Relaxed surfaces of SrAgP (P63/mmc)

Miller indices refer to the conventional cell with roughly a = 4.4 Å, c = 8.2 Å. A slab's termination, or an adsorbate's site, needn't be the most stable one. Unless it was free, the lattice is the bulk crystal's, which may come from another functional.

A (10-12) slab (10 Ag, 10 P and 10 Sr atoms), relaxed in r2SCAN:
30
Lattice="4.4073 0 0 0 11.2922 0 0 0 27.5879" pbc="T T F"
Ag 2.204 0.351 7.818
P 0 6.335 7.912
Sr 2.204 8.41 8.026
Sr 0 3.082 8.347
Ag 2.204 5.356 8.579
P 0 11.189 8.563
Ag 0 9.332 10.381
P 2.204 3.621 10.515
Sr 2.204 0.429 11.044
Sr 0 6.107 10.957
P 2.204 8.587 11.412
Ag 0 2.816 11.504
Ag 2.204 6.822 13.261
P 0 1.139 13.393
Sr 2.204 3.551 13.794
Sr 0 9.197 13.794
P 0 5.964 14.195
Ag 2.204 0.281 14.327
Ag 0 4.287 16.084
P 2.204 9.808 16.175
Sr 2.204 6.674 16.544
Sr 0 0.996 16.631
P 2.204 3.481 17.073
Ag 0 9.063 17.207
Ag 2.204 1.746 19.009
P 0 7.206 19.024
Sr 0 4.021 19.241
Sr 2.204 9.985 19.561
P 0 0.768 19.676
Ag 2.204 6.751 19.77

A (11-24) slab (14 Ag, 14 P and 14 Sr atoms), relaxed in r2SCAN:
42
Lattice="7.6337 0 0 0 12.1218 0 0 0 24.4763" pbc="T T F"
P 1.253 3.178 7.795
Sr 0.163 5.929 7.773
P 6.381 9.239 7.795
Sr 7.47 11.99 7.773
Ag 6.519 2.774 7.954
Ag 1.115 8.834 7.954
Ag 2.461 1.349 9.042
Ag 5.173 7.409 9.042
P 4.97 1.384 9.216
Sr 3.749 4.348 9.201
P 2.664 7.445 9.216
Sr 3.885 10.408 9.201
P 6.379 5.839 10.655
Ag 1.303 5.873 10.708
P 1.254 11.9 10.655
Ag 6.331 11.934 10.708
Sr 0.061 2.834 10.806
Sr 7.572 8.895 10.806
Sr 3.817 1.254 12.238
P 2.595 4.284 12.238
Ag 5.126 4.284 12.238
Sr 3.817 7.314 12.238
Ag 2.507 10.345 12.238
P 5.039 10.345 12.238
Sr 0.061 5.734 13.67
Sr 7.572 11.795 13.67
Ag 1.303 2.695 13.769
P 6.379 2.729 13.821
P 1.254 8.79 13.821
Ag 6.331 8.756 13.769
P 2.664 1.123 15.26
Sr 3.749 4.22 15.275
P 4.97 7.184 15.26
Sr 3.885 10.281 15.275
Ag 5.173 1.158 15.434
Ag 2.461 7.219 15.434
Ag 6.519 5.794 16.522
Ag 1.115 11.855 16.522
Sr 0.163 2.639 16.703
P 1.253 5.39 16.681
Sr 7.47 8.7 16.703
P 6.381 11.451 16.681

A (10-11) slab (20 Ag, 20 P and 20 Sr atoms), relaxed in r2SCAN:
60
Lattice="8.8147 0 0 2.2037 9.1547 0 0 0 32.7465" pbc="T T F"
Sr 8.82 3.777 8.108
Ag 2.235 1.142 8.243
Ag 6.538 1.176 8.238
P 4.388 0.593 9.092
P 8.797 0.932 9.058
Sr 4.456 7.354 9.427
Sr 8.787 7.47 9.563
P 2.118 5.218 9.75
P 6.701 5.169 9.755
Ag 4.402 4.518 10.669
Ag 8.823 4.618 11.08
Sr 2.234 2.224 11.214
Sr 6.585 2.226 11.223
Ag 2.223 8.944 11.383
Ag 6.598 8.893 11.477
P 4.391 8.395 12.583
P 8.833 8.434 12.594
Sr 6.551 5.943 12.891
Sr 2.265 5.964 12.879
P 4.407 3.542 13.16
P 8.815 3.507 13.29
Ag 2.235 3.012 14.375
Ag 6.581 3.007 14.385
Sr 8.811 0.596 14.626
Sr 4.412 0.588 14.655
Ag 4.401 7.341 14.929
Ag 8.821 7.317 14.881
P 6.62 6.809 16.046
P 2.194 6.811 16.064
Sr 4.403 4.385 16.379
Sr 8.819 4.376 16.367
P 2.213 1.95 16.683
P 6.602 1.952 16.7
Ag 8.821 1.42 17.817
Ag 4.401 1.444 17.865
Sr 4.411 8.165 18.121
Sr 8.81 8.173 18.092
Ag 2.172 5.749 18.372
Ag 6.641 5.754 18.362
P 4.407 5.254 19.456
P 8.815 5.219 19.586
Sr 2.143 2.797 19.868
Sr 6.671 2.818 19.855
P 4.389 0.327 20.152
P 8.831 0.366 20.163
Ag 8.828 9.023 21.269
Ag 4.388 8.972 21.364
Sr 2.173 6.537 21.532
Sr 6.637 6.535 21.523
Ag 4.399 4.143 21.666
Ag 8.82 4.243 22.078
P 2.29 3.543 22.996
P 6.521 3.592 22.991
Sr 4.435 1.291 23.184
Sr 8.766 1.408 23.32
P 4.425 7.829 23.688
P 8.834 8.168 23.654
Ag 2.172 7.619 24.504
Ag 6.684 7.585 24.509
Sr 4.402 4.984 24.639

A (10-13) slab (20 Ag, 20 P and 20 Sr atoms), relaxed in r2SCAN:
60
Lattice="8.8147 0 0 2.2037 14.1547 0 0 0 26.619" pbc="T T F"
Sr 8.812 0.324 7.805
Ag 4.407 2.584 7.99
Ag 8.813 3.341 8.004
P 2.131 2.39 8.646
P 6.682 2.391 8.651
Sr 2.25 5.567 9.038
Sr 6.565 5.574 9.037
P 6.614 8.827 9.235
P 2.201 8.86 9.24
Ag 8.822 7.745 9.677
Ag 4.4 7.785 9.693
Sr 4.441 10.899 9.847
Sr 8.784 10.883 9.847
Ag 2.289 0.13 9.997
Ag 6.523 0.126 9.998
P 2.203 13.252 10.536
P 6.61 13.374 10.924
Sr 4.407 2.377 11.169
Sr 8.815 2.39 11.159
P 8.816 5.637 11.241
P 4.406 5.657 11.264
Ag 2.206 4.629 12.062
Ag 6.608 4.628 12.057
Sr 2.199 7.975 12.171
Sr 6.616 7.968 12.175
Ag 2.204 11.271 12.19
Ag 6.612 11.251 12.285
P 4.4 10.328 13.111
P 8.822 10.327 13.111
Sr 4.407 13.513 13.309
Sr 8.815 13.513 13.309
P 2.211 2.543 13.508
P 6.603 2.544 13.508
Ag 8.814 1.62 14.334
Ag 4.407 1.599 14.429
Sr 4.412 4.895 14.447
Sr 8.809 4.902 14.444
Ag 4.405 8.242 14.557
Ag 8.817 8.243 14.562
P 2.205 7.214 15.355
P 6.61 7.234 15.378
Sr 2.204 10.494 15.45
Sr 6.611 10.481 15.46
P 2.205 13.651 15.695
P 6.612 13.774 16.083
Ag 4.322 12.741 16.622
Ag 8.902 12.745 16.621
Sr 2.17 1.972 16.772
Sr 6.642 1.988 16.772
Ag 2.211 5.086 16.926
Ag 6.604 5.126 16.942
P 4.41 4.011 17.379
P 8.811 4.044 17.384
Sr 4.361 7.303 17.581
Sr 8.861 7.297 17.582
P 4.48 10.481 17.972
P 8.744 10.48 17.968
Ag 6.612 9.53 18.615
Ag 2.204 10.287 18.629
Sr 6.614 12.547 18.814
